Relaxed structures: Fm-3m TiN(100) on Fm-3m NaCl(100)

9 cells of TiN(100) on 5 of NaCl(100), with [01-1] along [01-3]; the film is strained by −2.2% and −2.2% in the plane and +1.0% along its normal. The learned potential PET-MAD placed the film on the substrate, for up to three pairs of terminations. DFT then relaxed up to 6 Å on each side of the interface, with the rest of the substrate held and the rest of the film rigid, and the same atoms of each slab alone.

The interface (35 Cl, 54 N, 35 Na and 54 Ti atoms), relaxed in r2SCAN+rVV10:
178
Lattice="3.9255 7.8509 0 -7.8509 3.9255 0 0 0 44.8" pbc="T T F"
Cl -1.96 1.96 7.106
Cl -5.885 5.886 7.106
Cl -1.96 5.886 7.106
Cl 1.966 5.886 7.106
Cl -1.96 9.811 7.106
Na -7.848 3.925 7.213
Na -3.922 3.925 7.213
Na 0.003 3.924 7.213
Na -3.922 7.85 7.213
Na 0.003 7.85 7.213
Na -1.952 1.968 9.92
Na -5.877 5.893 9.92
Na -1.952 5.893 9.92
Na 1.974 5.893 9.92
Na -1.952 9.819 9.92
Cl -7.848 3.925 9.952
Cl -3.923 3.925 9.952
Cl 0.002 3.925 9.952
Cl -3.923 7.85 9.952
Cl 0.003 7.85 9.952
Na 0 0 12.719
Cl -1.963 1.963 12.719
Na -3.926 3.925 12.719
Na 0 3.925 12.719
Cl -5.888 5.888 12.719
Cl -1.963 5.888 12.719
Cl 1.963 5.888 12.719
Na -3.925 7.851 12.719
Na 0 7.851 12.719
Cl -1.963 9.814 12.719
Cl 0 0 15.494
Na -1.963 1.963 15.494
Cl -3.926 3.925 15.494
Cl 0 3.925 15.494
Na -5.888 5.888 15.494
Na -1.963 5.888 15.494
Na 1.963 5.888 15.494
Cl -3.925 7.851 15.494
Cl 0 7.851 15.494
Na -1.963 9.814 15.494
Na 0 0 18.27
Cl -1.963 1.963 18.27
Na -3.926 3.925 18.27
Na 0 3.925 18.27
Cl -5.888 5.888 18.27
Cl -1.963 5.888 18.27
Cl 1.963 5.888 18.27
Na -3.925 7.851 18.27
Na 0 7.851 18.27
Cl -1.963 9.814 18.27
Cl -3.913 3.914 21.039
Cl -0.013 3.929 21.032
Na 1.973 5.889 21.05
Na -1.971 9.807 21.044
Cl 0.004 0.008 21.059
Na -1.955 1.952 21.084
Na -5.884 5.889 21.061
Na -1.972 5.896 21.079
Cl -3.928 7.844 21.063
Cl 0.003 7.849 21.051
Na -3.947 3.949 23.776
Na 0.023 3.903 23.756
Cl -5.888 5.9 23.828
Cl 1.939 5.917 23.795
Na 0.003 7.859 23.819
Cl -1.937 9.785 23.779
Cl -2.01 5.851 23.911
Na 3.895 7.827 23.868
Na -3.892 7.853 23.901
Cl -1.91 1.972 23.958
N 3.184 7.741 26.841
N -3.382 7.757 26.825
N 0.549 2.526 26.905
N -2.065 3.826 26.913
N -4.675 5.114 26.902
N -0.737 6.444 26.916
N 0.534 9.048 26.893
Ti -1.421 1.861 27.032
N 1.855 5.119 26.953
Ti -2.705 5.786 27.046
N -2.062 10.375 26.963
Ti -4.03 3.16 27.119
Ti -6.633 4.485 27.098
Ti -0.102 4.483 27.123
Ti -5.345 7.081 27.083
Ti 1.217 7.081 27.09
Ti -1.417 8.412 27.092
Ti -4.029 9.712 27.095
N -1.414 1.868 29.057
Ti 0.533 2.496 29.137
N -4.037 3.165 29.083
Ti -2.065 3.817 29.136
N -6.63 4.473 29.076
N -0.094 4.482 29.085
Ti 1.883 5.129 29.146
Ti -4.66 5.152 29.139
N -2.711 5.775 29.061
Ti -0.778 6.452 29.139
N -5.35 7.094 29.072
N 1.201 7.079 29.074
Ti -3.373 7.732 29.134
Ti 3.164 7.767 29.134
N -1.404 8.413 29.074
Ti 0.578 9.046 29.137
N -4.027 9.713 29.075
Ti -2.082 10.357 29.148
Ti -1.409 1.851 31.181
N 0.556 2.518 31.248
Ti -4.017 3.168 31.19
N -2.064 3.823 31.249
Ti -6.654 4.482 31.187
Ti -0.109 4.472 31.19
N -4.684 5.124 31.248
Ti -2.721 5.793 31.182
N -0.749 6.436 31.249
Ti -5.324 7.088 31.185
Ti 1.215 7.103 31.186
N 3.172 7.743 31.246
N -3.373 7.751 31.246
Ti -1.416 8.393 31.186
N 0.547 9.057 31.248
Ti -4.027 9.708 31.188
N 1.856 5.129 31.252
N -2.06 10.367 31.253
N -1.409 1.857 33.325
N -4.026 3.166 33.325
N -6.643 4.474 33.325
N -0.101 4.474 33.325
N -2.718 5.783 33.325
N -5.335 7.091 33.325
N 1.208 7.091 33.325
N -1.409 8.4 33.325
N -4.026 9.708 33.325
Ti 0.553 2.514 33.358
Ti -2.064 3.822 33.358
Ti -4.681 5.13 33.358
Ti 1.861 5.13 33.358
Ti -0.756 6.439 33.358
Ti -3.373 7.747 33.358
Ti 3.17 7.747 33.358
Ti 0.553 9.056 33.358
Ti -2.064 10.364 33.358
Ti -1.413 1.857 35.448
Ti -4.03 3.166 35.448
Ti -6.647 4.474 35.448
Ti -0.104 4.474 35.448
Ti -2.721 5.782 35.448
Ti -5.338 7.091 35.448
Ti 1.204 7.091 35.448
Ti -1.412 8.399 35.448
Ti -4.03 9.708 35.448
N 0.552 2.511 35.471
N -2.065 3.819 35.471
N -4.682 5.128 35.471
N 1.86 5.128 35.471
N -0.757 6.436 35.471
N -3.374 7.745 35.471
N 3.169 7.745 35.471
N 0.552 9.053 35.471
N -2.065 10.362 35.471
Ti 0.552 2.511 37.474
Ti -2.065 3.82 37.474
Ti -4.682 5.128 37.474
Ti 1.86 5.128 37.474
Ti -0.757 6.437 37.474
Ti -3.374 7.745 37.474
Ti 3.168 7.745 37.474
Ti 0.552 9.054 37.474
Ti -2.065 10.362 37.474
N -1.411 1.858 37.683
N -4.028 3.167 37.683
N -6.645 4.475 37.683
N -0.103 4.475 37.683
N -2.719 5.784 37.683
N -5.336 7.092 37.683
N 1.206 7.092 37.683
N -1.411 8.401 37.683
N -4.028 9.709 37.683

The strained slab of Fm-3m TiN(100) alone (54 N and 54 Ti atoms), relaxed in r2SCAN+rVV10:
108
Lattice="3.9255 7.8509 0 -7.8509 3.9255 0 0 0 24" pbc="T T F"
N 0.553 2.514 6.622
N -2.064 3.823 6.622
N -4.681 5.131 6.622
N 1.862 5.131 6.622
N -0.755 6.44 6.622
N -3.372 7.748 6.622
N 3.17 7.748 6.622
N 0.553 9.057 6.622
N -2.064 10.365 6.622
Ti -1.409 1.86 6.816
Ti -4.026 3.169 6.816
Ti -6.643 4.477 6.816
Ti -0.101 4.477 6.816
Ti -2.718 5.786 6.816
Ti -5.335 7.094 6.816
Ti 1.208 7.094 6.816
Ti -1.409 8.403 6.816
Ti -4.026 9.711 6.816
N -1.409 1.86 8.799
N -4.027 3.169 8.799
N -6.643 4.477 8.799
N -0.101 4.477 8.799
N -2.718 5.786 8.799
N -5.335 7.094 8.799
N 1.208 7.094 8.799
N -1.409 8.402 8.799
N -4.026 9.711 8.799
Ti 0.553 2.515 8.868
Ti -2.064 3.823 8.868
Ti -4.68 5.131 8.868
Ti 1.862 5.131 8.868
Ti -0.755 6.44 8.868
Ti -3.373 7.749 8.868
Ti 3.17 7.748 8.868
Ti 0.554 9.057 8.868
Ti -2.063 10.365 8.868
Ti -1.41 1.86 10.911
Ti -4.026 3.169 10.911
Ti -6.643 4.477 10.911
Ti -0.101 4.477 10.911
Ti -2.718 5.785 10.911
Ti -5.335 7.094 10.911
Ti 1.208 7.094 10.911
Ti -1.409 8.403 10.911
Ti -4.026 9.711 10.911
N 0.553 2.514 10.975
N -2.064 3.823 10.975
N -4.681 5.131 10.975
N 1.862 5.131 10.975
N -0.755 6.44 10.975
N -3.372 7.748 10.975
N 3.17 7.748 10.975
N 0.553 9.057 10.975
N -2.064 10.365 10.975
N -1.409 1.859 13.052
Ti 0.553 2.515 13.085
N -4.026 3.167 13.052
Ti -2.064 3.824 13.085
N -6.643 4.476 13.052
N -0.1 4.476 13.052
Ti -4.681 5.132 13.085
Ti 1.862 5.132 13.085
N -2.717 5.784 13.052
Ti -0.755 6.441 13.085
N -5.334 7.093 13.052
N 1.208 7.093 13.052
Ti -3.372 7.749 13.085
Ti 3.17 7.749 13.085
N -1.409 8.401 13.052
Ti 0.553 9.057 13.085
N -4.026 9.71 13.052
Ti -2.064 10.366 13.085
Ti -1.412 1.859 15.175
N 0.552 2.512 15.198
Ti -4.029 3.167 15.175
N -2.065 3.821 15.198
Ti -6.646 4.476 15.175
Ti -0.104 4.476 15.175
N -4.682 5.129 15.198
N 1.861 5.129 15.198
Ti -2.72 5.784 15.175
N -0.756 6.438 15.198
Ti -5.338 7.093 15.175
Ti 1.205 7.093 15.175
N -3.373 7.746 15.198
N 3.169 7.746 15.198
Ti -1.412 8.401 15.175
N 0.552 9.055 15.198
Ti -4.029 9.71 15.175
N -2.065 10.363 15.198
Ti 0.552 2.513 17.201
Ti -2.065 3.821 17.201
Ti -4.682 5.13 17.201
Ti 1.861 5.13 17.201
Ti -0.756 6.438 17.201
Ti -3.373 7.747 17.201
Ti 3.169 7.747 17.201
Ti 0.552 9.055 17.201
Ti -2.065 10.364 17.201
N -1.411 1.86 17.41
N -4.027 3.168 17.41
N -6.644 4.477 17.41
N -0.102 4.477 17.41
N -2.719 5.785 17.41
N -5.336 7.094 17.41
N 1.207 7.094 17.41
N -1.411 8.402 17.41
N -4.027 9.711 17.41
